Relaxed structures from a DFT study of an adlayer of C2H5 on Al-terminated Al3Ti(110)

They can include metastable forms and reference structures, such as a clean host or a free molecule. Learned potentials proposed many of the starting structures, and made any amorphous part.

A slab (Al66C18H45Ti18), relaxed in rev-vdW-DF2 with the first 48 atoms held:
147
Lattice="10.842 0 0 -2.7105 12.9145 0 0 0 27.5" pbc="T T F"
Al 1.355 2.152 6
Al 4.066 2.152 6
Al 6.776 2.152 6
Al 9.487 2.152 6
Al -1.355 6.457 6
Al 1.355 6.457 6
Al 4.066 6.457 6
Al 6.776 6.457 6
Al -1.355 10.762 6
Al 1.355 10.762 6
Al 4.066 10.762 6
Al 6.776 10.762 6
Al 0 0 7.355
Ti 2.711 0 7.355
Al 5.421 0 7.355
Ti 8.132 0 7.355
Ti 0 4.305 7.355
Al 2.71 4.305 7.355
Ti 5.421 4.305 7.355
Al 8.132 4.305 7.355
Al 0 8.61 7.355
Ti 2.711 8.61 7.355
Al 5.421 8.61 7.355
Ti 8.131 8.61 7.355
Al 1.355 2.152 8.71
Al 4.066 2.152 8.71
Al 6.776 2.152 8.71
Al 9.487 2.152 8.71
Al -1.355 6.457 8.71
Al 1.355 6.457 8.71
Al 4.066 6.457 8.71
Al 6.776 6.457 8.71
Al -1.355 10.762 8.71
Al 1.355 10.762 8.71
Al 4.066 10.762 8.71
Al 6.776 10.762 8.71
Ti 0 0 10.066
Al 2.711 0 10.066
Ti 5.421 0 10.066
Al 8.132 0 10.066
Al 0 4.305 10.066
Ti 2.71 4.305 10.066
Al 5.421 4.305 10.066
Ti 8.132 4.305 10.066
Ti 0 8.61 10.066
Al 2.711 8.61 10.066
Ti 5.421 8.61 10.066
Al 8.131 8.61 10.066
Al 1.366 2.145 11.335
Al 6.776 6.458 11.291
Al 4.047 10.785 11.327
Al 4.038 2.174 11.382
Al 6.77 2.17 11.435
Al 1.347 6.452 11.43
Al 4.078 6.485 11.442
Al -1.35 10.748 11.446
Al 6.759 10.747 11.449
Al 1.369 10.773 11.389
Al 9.509 2.119 11.451
Al 9.462 6.426 11.48
Ti 8.11 0.006 12.743
Ti 0.013 4.264 12.736
Ti 5.42 4.327 12.727
Ti 2.707 8.602 12.723
Ti 8.11 8.609 12.749
Ti 0.001 12.88 12.701
Al 5.403 0.1 12.883
Al 2.72 4.42 12.906
Al 5.403 8.635 12.909
Al 8.143 4.193 12.959
Al 8.135 12.855 12.989
Al -0.009 8.58 13.051
Al 6.781 6.447 13.853
Al 4.005 10.806 13.948
Al 1.403 2.224 13.951
Al 4.026 2.233 14.034
Al 1.407 10.801 14.071
Al 1.355 6.474 14.223
Al 6.729 2.121 14.294
Al 9.547 2.139 14.291
Al 4.119 6.478 14.273
Al 9.424 6.46 14.287
Al -1.31 10.769 14.325
Al 6.708 10.81 14.275
C 2.783 1.733 15.725
H 3.331 0.774 15.816
H 1.741 1.332 15.801
C 2.648 11.222 15.802
H 3.683 11.651 15.82
H 8.168 5.082 16.03
H 2.083 12.151 15.998
H 10.574 0.691 16.103
H 5.308 7.718 16.123
H 5.237 9.752 16.113
C 9.82 1.495 16.207
H 0.766 4.984 16.154
C 1.434 5.861 16.163
C 8.897 5.898 16.189
C 4.526 6.947 16.212
C 6.241 10.208 16.179
C 6.659 2.529 16.29
H 2.445 5.459 16.318
H 6.91 9.348 16.344
C -1.159 10.434 16.337
H 5.952 3.371 16.358
H -0.421 9.613 16.408
H 8.894 0.967 16.475
H 7.641 2.963 16.537
H 3.635 7.474 16.584
H -1.07 5.42 16.652
H 7.383 7.389 16.714
H 8.732 9.984 16.651
H 3.172 9.356 16.796
H 2.384 3.515 16.919
H 5.863 5.349 16.886
C 3.019 2.622 16.951
H 4.058 2.963 17.012
C 2.528 10.23 16.957
H 5.3 1.028 17.145
H 0.272 3.05 17.06
C 8.301 6.945 17.129
H 0.19 7.433 17.069
H 1.502 9.86 17.077
H 0.211 11.98 17.095
C 4.969 5.893 17.225
H -1.499 12.405 17.239
H 7.008 0.615 17.301
C 6.299 1.456 17.317
C 10.221 2.462 17.321
C 1.069 6.815 17.3
H 8.995 7.775 17.326
C -0.788 11.566 17.298
H 5.53 11.949 17.294
H 4.186 5.147 17.419
C 6.277 11.146 17.383
H 9.424 3.188 17.542
H 1.893 7.506 17.524
H 7.252 11.636 17.509
H 2.788 2.076 17.881
H 2.83 10.693 17.912
H 8.03 6.505 18.105
H 0.844 6.269 18.234
H 5.222 6.353 18.197
H -0.398 1.929 18.263
H 6.302 1.86 18.345
H 6.056 10.601 18.318
H -0.784 11.221 18.347

A slab (Al66C18H45Ti18), relaxed in rev-vdW-DF2 with the first 48 atoms held:
147
Lattice="10.842 0 0 -2.7105 12.9145 0 0 0 27.5" pbc="T T F"
Al 1.355 2.152 6
Al 4.066 2.152 6
Al 6.776 2.152 6
Al 9.487 2.152 6
Al -1.355 6.457 6
Al 1.355 6.457 6
Al 4.066 6.457 6
Al 6.776 6.457 6
Al -1.355 10.762 6
Al 1.355 10.762 6
Al 4.066 10.762 6
Al 6.776 10.762 6
Al 0 0 7.355
Ti 2.711 0 7.355
Al 5.421 0 7.355
Ti 8.132 0 7.355
Ti 0 4.305 7.355
Al 2.71 4.305 7.355
Ti 5.421 4.305 7.355
Al 8.132 4.305 7.355
Al 0 8.61 7.355
Ti 2.711 8.61 7.355
Al 5.421 8.61 7.355
Ti 8.131 8.61 7.355
Al 1.355 2.152 8.71
Al 4.066 2.152 8.71
Al 6.776 2.152 8.71
Al 9.487 2.152 8.71
Al -1.355 6.457 8.71
Al 1.355 6.457 8.71
Al 4.066 6.457 8.71
Al 6.776 6.457 8.71
Al -1.355 10.762 8.71
Al 1.355 10.762 8.71
Al 4.066 10.762 8.71
Al 6.776 10.762 8.71
Ti 0 0 10.066
Al 2.711 0 10.066
Ti 5.421 0 10.066
Al 8.132 0 10.066
Al 0 4.305 10.066
Ti 2.71 4.305 10.066
Al 5.421 4.305 10.066
Ti 8.132 4.305 10.066
Ti 0 8.61 10.066
Al 2.711 8.61 10.066
Ti 5.421 8.61 10.066
Al 8.131 8.61 10.066
Al 9.494 2.154 11.29
Al 6.763 6.466 11.29
Al 1.357 10.768 11.264
Al 4.068 2.156 11.444
Al 6.796 2.18 11.446
Al 1.348 6.45 11.437
Al 6.772 10.759 11.431
Al 1.343 2.139 11.471
Al 9.46 6.449 11.461
Al 4.061 6.476 11.455
Al -1.329 10.735 11.486
Al 4.039 10.787 11.459
Ti 2.724 0.011 12.715
Ti 8.148 0.023 12.746
Ti -0.025 4.309 12.723
Ti 5.427 4.345 12.74
Ti 2.677 8.63 12.733
Ti 8.099 8.616 12.73
Al 5.446 0.108 12.917
Al 8.123 4.358 12.887
Al 5.381 8.723 12.896
Al 2.701 4.316 13.021
Al -0.032 8.546 13.007
Al -2.686 12.854 12.98
Al 1.335 10.829 13.806
Al 9.489 2.19 13.852
Al 6.743 6.512 13.858
Al 4.077 2.227 14.235
Al 1.341 6.458 14.23
Al 6.759 10.829 14.22
Al 1.289 2.192 14.284
Al 6.815 2.278 14.254
Al 9.394 6.526 14.316
Al 4.082 6.588 14.265
Al -1.281 10.842 14.332
Al 4.054 10.922 14.287
H 2.73 9.335 15.78
H 3.429 0.486 15.905
H 2.052 10.955 15.909
H 0.02 0.766 15.959
H 8.17 5.144 16.029
C 3.013 10.389 15.986
H 5.136 0.787 16.113
C 4.161 1.298 16.055
H 7.334 9.257 16.096
H -0.045 9.448 16.054
C 6.623 10.098 16.113
C 0.764 1.559 16.166
C 7.285 2.449 16.221
C 1.479 5.928 16.191
C 8.915 5.937 16.22
C 4.631 6.836 16.21
H 5.455 7.57 16.189
H 5.634 9.626 16.21
C -0.819 10.218 16.233
H 8.072 3.219 16.282
H 0.772 5.09 16.28
H 2.472 5.478 16.338
H 8.665 0.772 16.443
H 5.912 5.08 16.468
H 1.631 1.033 16.587
H -1.049 5.414 16.628
H -1.7 9.658 16.578
H 6.411 2.879 16.73
H 3.807 7.342 16.736
H 10.182 3.114 16.784
H 6.999 0.376 16.855
C 7.754 1.175 16.913
H 7.413 7.37 16.929
H 4.257 4.84 17.033
C 5.067 5.582 16.967
H 0.199 7.426 17.14
H 0.575 11.7 17.076
H 7.768 11.672 17.129
C 0.197 2.547 17.184
H 1.913 7.827 17.201
H 3.014 2.731 17.268
C 8.35 6.901 17.263
C 1.2 6.99 17.253
C 6.892 11.029 17.293
C -0.348 11.164 17.34
C 3.871 2.048 17.355
H 0.947 3.286 17.503
H 9.047 7.714 17.511
C 3.435 10.509 17.458
H 6.04 11.694 17.477
H -1.098 11.929 17.585
H 4.73 2.655 17.674
H 4.308 9.883 17.686
H 3.679 11.543 17.736
H 7.98 1.337 17.983
H 5.384 5.811 18
H -0.156 2.028 18.093
H 2.615 10.177 18.117
H 3.648 1.347 18.18
H 8.123 6.37 18.204
H 7.074 10.461 18.223
H 1.264 6.573 18.274
H -0.141 10.605 18.27

A slab (Al66C20H50Ti18), relaxed in rev-vdW-DF2 with the first 48 atoms held:
154
Lattice="10.842 0 0 -2.7105 12.9145 0 0 0 27.5" pbc="T T F"
Al 1.355 2.152 6
Al 4.066 2.152 6
Al 6.776 2.152 6
Al 9.487 2.152 6
Al -1.355 6.457 6
Al 1.355 6.457 6
Al 4.066 6.457 6
Al 6.776 6.457 6
Al -1.355 10.762 6
Al 1.355 10.762 6
Al 4.066 10.762 6
Al 6.776 10.762 6
Al 0 0 7.355
Ti 2.711 0 7.355
Al 5.421 0 7.355
Ti 8.132 0 7.355
Ti 0 4.305 7.355
Al 2.71 4.305 7.355
Ti 5.421 4.305 7.355
Al 8.132 4.305 7.355
Al 0 8.61 7.355
Ti 2.711 8.61 7.355
Al 5.421 8.61 7.355
Ti 8.131 8.61 7.355
Al 1.355 2.152 8.71
Al 4.066 2.152 8.71
Al 6.776 2.152 8.71
Al 9.487 2.152 8.71
Al -1.355 6.457 8.71
Al 1.355 6.457 8.71
Al 4.066 6.457 8.71
Al 6.776 6.457 8.71
Al -1.355 10.762 8.71
Al 1.355 10.762 8.71
Al 4.066 10.762 8.71
Al 6.776 10.762 8.71
Ti 0 0 10.066
Al 2.711 0 10.066
Ti 5.421 0 10.066
Al 8.132 0 10.066
Al 0 4.305 10.066
Ti 2.71 4.305 10.066
Al 5.421 4.305 10.066
Ti 8.132 4.305 10.066
Ti 0 8.61 10.066
Al 2.711 8.61 10.066
Ti 5.421 8.61 10.066
Al 8.131 8.61 10.066
Al 6.77 2.17 11.288
Al 4.055 6.446 11.335
Al -1.361 10.737 11.325
Al 1.35 2.122 11.433
Al 4.071 2.128 11.448
Al 9.452 2.22 11.448
Al 1.383 6.433 11.373
Al -1.336 6.469 11.45
Al 1.34 10.754 11.442
Al 6.784 6.45 11.456
Al 4.058 10.777 11.458
Al 6.801 10.788 11.536
Ti 8.091 0.078 12.708
Ti 0.019 4.301 12.742
Ti 5.417 4.32 12.738
Ti 2.712 8.643 12.707
Ti 8.129 8.586 12.736
Ti -0.043 12.872 12.743
Al 2.652 12.904 12.847
Al 10.805 0.159 12.919
Al 2.717 4.142 12.942
Al 0.006 8.585 12.94
Al 5.419 8.581 12.875
Al 8.153 4.416 12.956
Al 6.768 2.176 13.846
Al -1.526 10.751 13.895
Al 1.392 6.4 14
Al 3.978 6.423 13.953
H 4.49 11.619 14.143
Al 1.378 10.687 14.22
Al 4.123 2.144 14.284
Al 1.352 2.155 14.286
Al 9.419 2.222 14.286
Al -1.262 6.396 14.326
H 6.251 11.613 14.256
Al 6.809 6.49 14.37
C 5.328 11.366 14.872
Al 3.935 9.686 14.99
Al 6.968 9.737 14.97
C 2.553 6.205 15.754
H 7.157 0.084 16.002
H 8.426 3.806 15.952
H 3.05 4.111 16.024
H 3.537 6.632 16.041
H 1.814 0.409 16.053
H 0.129 0.843 16.107
H 5.295 0.842 16.084
C 1.144 1.282 16.146
H 5.494 5.238 16.085
H -0.634 8.011 16.134
H 0.695 12.23 16.104
C 5.263 12.266 16.1
C 4.614 1.7 16.22
C 9.188 3.03 16.154
H 1.886 6.982 16.18
C 1.186 11.247 16.163
H 6.195 12.836 16.217
H -0.715 3.591 16.297
H 1.352 4.49 16.328
C 6.139 6.117 16.27
C -1.105 7.021 16.267
C 2.376 4.869 16.452
H 5.444 6.954 16.459
H 8.678 7.24 16.452
H 2.184 11.457 16.583
H 3.73 1.276 16.715
H 6.166 3.188 16.653
H -0.636 10.179 16.718
H 2.689 8.723 16.894
C 3.712 9.134 16.925
C 7.284 9.626 16.948
H 8.101 8.887 16.982
H 5.097 11.706 17.024
C 5.277 2.737 17.123
H 4.355 8.247 17.066
C 0.386 10.341 17.097
H 8.394 11.532 17.148
H 0.839 9.346 17.218
H 7.843 1.79 17.357
C 8.826 2.274 17.431
H 4.601 3.564 17.381
H 7.729 5.126 17.423
C 1.355 1.955 17.503
H 2.585 4.934 17.534
C -0.536 6.324 17.501
H 0.561 6.338 17.531
H 6.436 9.139 17.456
H 2.365 2.367 17.619
H -0.85 5.274 17.584
C 6.93 5.867 17.558
H 9.556 1.493 17.684
H 0.651 2.779 17.679
C 7.739 10.868 17.737
H 7.39 6.786 17.947
H 5.609 2.287 18.076
H 0.288 10.779 18.107
H 6.894 11.48 18.077
C 3.835 9.983 18.201
H 3.273 10.927 18.151
H 1.208 1.227 18.322
H 8.78 2.959 18.297
H 6.261 5.483 18.348
H -0.877 6.834 18.42
H 4.88 10.232 18.434
H 8.308 10.577 18.636
H 3.445 9.427 19.07

A slab (Al66C20H50Ti18), relaxed in rev-vdW-DF2 with the first 48 atoms held:
154
Lattice="10.842 0 0 -2.7105 12.9145 0 0 0 27.5" pbc="T T F"
Al 1.355 2.152 6
Al 4.066 2.152 6
Al 6.776 2.152 6
Al 9.487 2.152 6
Al -1.355 6.457 6
Al 1.355 6.457 6
Al 4.066 6.457 6
Al 6.776 6.457 6
Al -1.355 10.762 6
Al 1.355 10.762 6
Al 4.066 10.762 6
Al 6.776 10.762 6
Al 0 0 7.355
Ti 2.711 0 7.355
Al 5.421 0 7.355
Ti 8.132 0 7.355
Ti 0 4.305 7.355
Al 2.71 4.305 7.355
Ti 5.421 4.305 7.355
Al 8.132 4.305 7.355
Al 0 8.61 7.355
Ti 2.711 8.61 7.355
Al 5.421 8.61 7.355
Ti 8.131 8.61 7.355
Al 1.355 2.152 8.71
Al 4.066 2.152 8.71
Al 6.776 2.152 8.71
Al 9.487 2.152 8.71
Al -1.355 6.457 8.71
Al 1.355 6.457 8.71
Al 4.066 6.457 8.71
Al 6.776 6.457 8.71
Al -1.355 10.762 8.71
Al 1.355 10.762 8.71
Al 4.066 10.762 8.71
Al 6.776 10.762 8.71
Ti 0 0 10.066
Al 2.711 0 10.066
Ti 5.421 0 10.066
Al 8.132 0 10.066
Al 0 4.305 10.066
Ti 2.71 4.305 10.066
Al 5.421 4.305 10.066
Ti 8.132 4.305 10.066
Ti 0 8.61 10.066
Al 2.711 8.61 10.066
Ti 5.421 8.61 10.066
Al 8.131 8.61 10.066
Al 6.774 2.17 11.288
Al 4.069 6.465 11.263
Al -1.35 10.734 11.313
Al 1.368 2.151 11.434
Al 9.458 2.225 11.441
Al 9.482 6.457 11.445
Al 4.076 2.128 11.461
Al 1.39 6.413 11.472
Al 6.755 6.467 11.463
Al 1.346 10.738 11.45
Al 4.041 10.78 11.465
Al 6.802 10.792 11.505
Ti 5.416 4.287 12.732
Ti 2.696 8.59 12.683
Ti -0.019 12.87 12.73
Ti 8.127 0.056 12.753
Al 0.014 0.204 12.846
Ti 0.005 4.309 12.76
Ti 8.113 8.611 12.752
Al 8.135 4.393 12.918
Al 5.408 8.702 12.91
Al 2.673 12.9 12.857
Al 2.705 4.202 13.042
Al -0.023 8.492 12.983
Al 6.77 2.15 13.848
Al 3.999 6.476 13.778
Al -1.465 10.765 13.869
H 5.047 11.283 13.947
Al 6.779 6.579 14.222
Al 1.38 10.761 14.213
Al 4.112 2.116 14.282
Al 1.348 2.164 14.296
Al 9.432 2.256 14.254
Al 1.386 6.42 14.286
Al 9.489 6.312 14.382
H 6.447 12.335 14.56
C 5.679 11.553 14.836
Al 6.993 9.98 15.021
Al 3.242 8.929 15.139
H 5.47 4.817 15.561
C 5.664 5.88 15.816
H 4.641 6.336 15.812
H 7.391 0.232 15.941
H 1.802 0.315 15.907
H 3.786 11.635 15.888
H 0.109 0.702 15.994
H 8.366 3.689 16.014
C 4.798 12.055 15.973
H 5.268 0.76 16.075
C 1.112 1.161 16.081
C 4.554 1.59 16.206
C 9.134 2.905 16.163
H 2.884 4.321 16.216
C 1.152 10.986 16.237
C 1.845 6.234 16.263
H 0.633 11.952 16.345
H 10.06 3.464 16.372
C 9.294 6.728 16.377
H -0.924 7.638 16.408
H -0.647 9.753 16.357
H 1.147 4.182 16.483
H 2.757 6.799 16.512
H 8.268 7.114 16.461
H 3.655 1.124 16.63
C 2.028 4.796 16.724
H 6.046 3.082 16.8
H 1.042 6.729 16.829
H 0.83 8.896 16.807
H 2.104 11.11 16.779
C 0.322 9.872 16.869
H 4.695 8.081 16.976
C 3.983 8.922 16.99
H 4.623 9.816 17.015
C 7.451 9.759 16.973
H 5.186 11.794 16.969
H 8.24 9.001 17.079
H -2.037 11.489 17.117
C 5.125 2.615 17.183
H 7.731 1.673 17.308
C 6.127 5.954 17.281
C 8.763 2.042 17.368
H 4.418 3.429 17.393
H 6.97 5.274 17.45
H 9.416 1.165 17.481
C 1.299 1.704 17.497
H 6.584 9.364 17.527
H 2.28 2.175 17.645
H -0.253 5.436 17.617
C 9.583 5.871 17.611
H 6.451 6.962 17.576
C 7.926 11.067 17.627
H 7.153 11.85 17.616
H 8.884 5.032 17.71
H 0.542 2.454 17.76
H 2.201 4.716 17.812
H 0.102 10.057 17.935
H 5.316 5.647 17.964
H 1.213 0.888 18.237
H 5.38 2.15 18.152
H 8.839 2.62 18.307
H 2.509 8.001 18.349
C 3.184 8.868 18.299
H 2.574 9.77 18.447
H -1.355 6.481 18.528
H 8.211 10.913 18.683
H 3.869 8.797 19.161

A slab (Al66C20H50Ti18), relaxed in rev-vdW-DF2 with the first 48 atoms held:
154
Lattice="10.842 0 0 -2.7105 12.9145 0 0 0 27.5" pbc="T T F"
Al 1.355 2.152 6
Al 4.066 2.152 6
Al 6.776 2.152 6
Al 9.487 2.152 6
Al -1.355 6.457 6
Al 1.355 6.457 6
Al 4.066 6.457 6
Al 6.776 6.457 6
Al -1.355 10.762 6
Al 1.355 10.762 6
Al 4.066 10.762 6
Al 6.776 10.762 6
Al 0 0 7.355
Ti 2.711 0 7.355
Al 5.421 0 7.355
Ti 8.132 0 7.355
Ti 0 4.305 7.355
Al 2.71 4.305 7.355
Ti 5.421 4.305 7.355
Al 8.132 4.305 7.355
Al 0 8.61 7.355
Ti 2.711 8.61 7.355
Al 5.421 8.61 7.355
Ti 8.131 8.61 7.355
Al 1.355 2.152 8.71
Al 4.066 2.152 8.71
Al 6.776 2.152 8.71
Al 9.487 2.152 8.71
Al -1.355 6.457 8.71
Al 1.355 6.457 8.71
Al 4.066 6.457 8.71
Al 6.776 6.457 8.71
Al -1.355 10.762 8.71
Al 1.355 10.762 8.71
Al 4.066 10.762 8.71
Al 6.776 10.762 8.71
Ti 0 0 10.066
Al 2.711 0 10.066
Ti 5.421 0 10.066
Al 8.132 0 10.066
Al 0 4.305 10.066
Ti 2.71 4.305 10.066
Al 5.421 4.305 10.066
Ti 8.132 4.305 10.066
Ti 0 8.61 10.066
Al 2.711 8.61 10.066
Ti 5.421 8.61 10.066
Al 8.131 8.61 10.066
Al 6.793 6.462 11.295
Al 4.056 10.765 11.292
Al 1.376 2.121 11.408
Al 9.506 2.121 11.441
Al 4.051 2.195 11.431
Al 6.773 2.158 11.433
Al 1.361 6.474 11.433
Al 4.09 6.491 11.43
Al -1.346 10.743 11.44
Al 9.487 6.424 11.456
Al 6.76 10.741 11.45
Al 1.36 10.784 11.464
Ti 5.475 4.372 12.699
Ti 2.743 8.632 12.716
Ti 8.123 8.56 12.713
Ti 5.392 12.903 12.732
Ti 2.71 0.003 12.809
Ti 0.04 4.261 12.767
Al 8.181 4.196 12.93
Al 2.739 4.409 12.902
Al 0.013 8.587 12.914
Al 5.433 8.601 12.877
Al 8.093 12.84 12.884
Al 5.402 0.074 13.001
Al 6.819 6.45 13.872
Al 4.067 10.765 13.863
Al 1.381 2.161 14.086
Al 4.109 2.29 14.09
Al 6.81 2.11 14.232
Al 1.392 6.463 14.227
Al -1.376 10.668 14.193
Al 9.547 2.16 14.318
Al 9.469 6.376 14.263
Al 4.149 6.468 14.258
Al 1.428 10.715 14.27
Al 6.722 10.81 14.269
H -0.066 12.86 15.012
H 0.944 0.057 15.448
C 1.868 0.65 15.445
H 4.489 4.162 15.638
C 3.805 3.318 15.831
H 8.891 9.056 15.922
H 2.321 4.894 15.976
H 8.291 5.016 16.016
H 0.133 7.669 16.021
H 5.446 7.724 15.98
H 1.803 8.167 15.976
H 5.301 9.62 15.981
H 1.595 3.307 16.109
C 1.16 7.277 16.091
C -1.293 9.928 16.092
H 2.518 12.109 16.056
C 6.794 2.688 16.185
H 6.176 3.592 16.181
C 9.079 5.774 16.171
C 4.627 7.011 16.181
H -0.282 9.501 16.17
C 6.146 10.306 16.169
C 1.797 11.281 16.2
H 10.416 0.766 16.268
C 9.677 1.577 16.275
H 8.721 1.063 16.428
H 7.81 3.058 16.361
C 2.502 3.883 16.366
H -0.873 5.204 16.486
H 3.791 7.636 16.535
H 0.871 11.758 16.547
H 4.298 2.716 16.601
H 6.934 9.668 16.601
H 4.871 11.978 16.752
C 2.267 0.892 16.908
H 3.313 1.183 17.028
H 5.974 5.48 16.991
H 7.763 7.337 16.97
H 3.186 9.755 16.974
H 5.533 1.098 17.07
C 5.685 11.363 17.168
C 6.378 1.757 17.328
H -0.001 3.144 17.305
C 5.095 6.071 17.293
C 8.643 6.742 17.27
C 2.306 10.339 17.29
H -2.349 11.448 17.314
H 1.641 1.66 17.377
C -1.65 10.606 17.416
C 9.963 2.503 17.462
H 2.516 3.958 17.465
C 1.349 6.678 17.482
H -1.405 7.452 17.541
H 6.491 12.049 17.459
H -0.588 12.889 17.49
H 7.198 1.094 17.637
H 4.319 5.361 17.61
H 0.752 5.766 17.634
H 1.533 9.621 17.6
H 9.125 3.179 17.686
H 2.394 6.424 17.693
H -0.747 10.985 17.917
H 8.729 9.888 18.115
H 5.299 10.895 18.091
H 6.081 2.333 18.223
H 8.364 6.199 18.191
H 5.393 6.648 18.186
H 2.603 10.905 18.191
H 1.031 7.4 18.256
H 10.149 1.915 18.38

A slab (Al66C20H50Ti18), relaxed in rev-vdW-DF2 with the first 48 atoms held:
154
Lattice="10.842 0 0 -2.7105 12.9145 0 0 0 27.5" pbc="T T F"
Al 1.355 2.152 6
Al 4.066 2.152 6
Al 6.776 2.152 6
Al 9.487 2.152 6
Al -1.355 6.457 6
Al 1.355 6.457 6
Al 4.066 6.457 6
Al 6.776 6.457 6
Al -1.355 10.762 6
Al 1.355 10.762 6
Al 4.066 10.762 6
Al 6.776 10.762 6
Al 0 0 7.355
Ti 2.711 0 7.355
Al 5.421 0 7.355
Ti 8.132 0 7.355
Ti 0 4.305 7.355
Al 2.71 4.305 7.355
Ti 5.421 4.305 7.355
Al 8.132 4.305 7.355
Al 0 8.61 7.355
Ti 2.711 8.61 7.355
Al 5.421 8.61 7.355
Ti 8.131 8.61 7.355
Al 1.355 2.152 8.71
Al 4.066 2.152 8.71
Al 6.776 2.152 8.71
Al 9.487 2.152 8.71
Al -1.355 6.457 8.71
Al 1.355 6.457 8.71
Al 4.066 6.457 8.71
Al 6.776 6.457 8.71
Al -1.355 10.762 8.71
Al 1.355 10.762 8.71
Al 4.066 10.762 8.71
Al 6.776 10.762 8.71
Ti 0 0 10.066
Al 2.711 0 10.066
Ti 5.421 0 10.066
Al 8.132 0 10.066
Al 0 4.305 10.066
Ti 2.71 4.305 10.066
Al 5.421 4.305 10.066
Ti 8.132 4.305 10.066
Ti 0 8.61 10.066
Al 2.711 8.61 10.066
Ti 5.421 8.61 10.066
Al 8.131 8.61 10.066
Al 9.49 2.152 11.282
Al 4.055 6.44 11.28
Al 4.073 10.751 11.317
Al 4.061 2.148 11.409
Al -1.342 6.463 11.444
Al 1.364 6.476 11.395
Al 6.758 6.475 11.445
Al -1.342 10.737 11.442
Al 6.752 10.746 11.398
Al 1.335 2.132 11.525
Al 6.802 2.189 11.463
Al 1.391 10.784 11.454
Ti 8.105 0.02 12.684
Ti 5.439 4.305 12.713
Ti 8.116 8.611 12.711
Ti 2.745 8.627 12.793
Ti -0.01 12.899 12.782
Ti 0.021 4.26 12.911
Al 2.745 4.259 12.883
Al 5.438 8.584 12.853
Al 0.002 8.694 12.898
Al 8.102 12.796 12.938
Al 5.416 0.096 12.966
Al 8.151 4.44 12.994
Al 9.404 2.066 13.816
Al 4.149 6.36 13.819
Al 4.112 10.767 13.926
Al 1.4 6.501 14.009
Al 6.731 10.68 14.095
Al 4.059 2.183 14.184
Al 6.812 2.263 14.31
Al 6.747 6.503 14.298
Al -1.318 6.639 14.281
Al 1.41 10.869 14.28
Al -1.428 10.617 14.364
Al 1.245 2.037 14.521
H 0.099 4.598 14.949
H 2.686 8.451 15.19
C 0.646 3.762 15.489
C 2.092 7.578 15.589
H -0.692 12.837 15.614
H -2.434 12.892 15.696
C 5.495 10.782 15.824
H 1.553 4.265 15.857
H 4.46 10.364 15.914
C 1.179 0.558 15.961
H 7.975 3.767 15.95
H 5.283 7.752 15.976
H 1.199 8.062 16.01
H 2.825 12.105 16.044
C 6.25 7.246 16.149
H 4.976 12.889 16.064
C 4.104 2.033 16.219
C 7.124 3.097 16.162
H 6.968 8.075 16.244
C 1.955 11.438 16.194
H 6.257 3.77 16.253
H 3.749 6.295 16.261
C 9.368 6.603 16.316
H -0.602 9.222 16.304
C -1.109 10.203 16.341
H 5.117 1.649 16.405
H 10.014 2.409 16.416
H 8.696 5.733 16.43
H 6.041 9.983 16.355
H 3.441 1.22 16.528
H 4.202 4.2 16.548
H 8.724 7.472 16.502
H 1.153 12.135 16.488
C -0.264 3.331 16.646
C 5.547 12.105 16.585
C 2.907 6.879 16.674
H -0.356 10.917 16.692
H 6.579 12.478 16.672
H 9.834 4.094 16.903
C 3.852 3.287 17.053
H 3.045 9.766 17.137
H 2.297 6.158 17.232
H 7.871 9.375 17.17
H 2.78 3.435 17.251
H 0.358 5.815 17.259
H 5.494 5.608 17.404
C -0.425 6.563 17.426
H 3.343 7.585 17.401
C 8.612 10.158 17.379
C 2.236 10.481 17.354
H 8.073 11.113 17.45
C 1.25 0.715 17.486
H 8.284 1.771 17.472
C 7.364 2.373 17.486
H 0.324 3.124 17.55
C 6.19 6.456 17.455
H 0.07 7.536 17.559
H 1.352 9.881 17.617
H 5.139 12.008 17.605
H 7.17 6.046 17.736
H 1.874 1.553 17.823
H 6.542 1.692 17.755
H 0.248 0.867 17.915
H 4.356 3.241 18.034
H -1.048 12.719 17.954
H 7.465 3.096 18.315
H 5.855 7.097 18.291
H 2.536 11.037 18.26
H -0.901 6.322 18.394
H -1.826 9.944 18.386
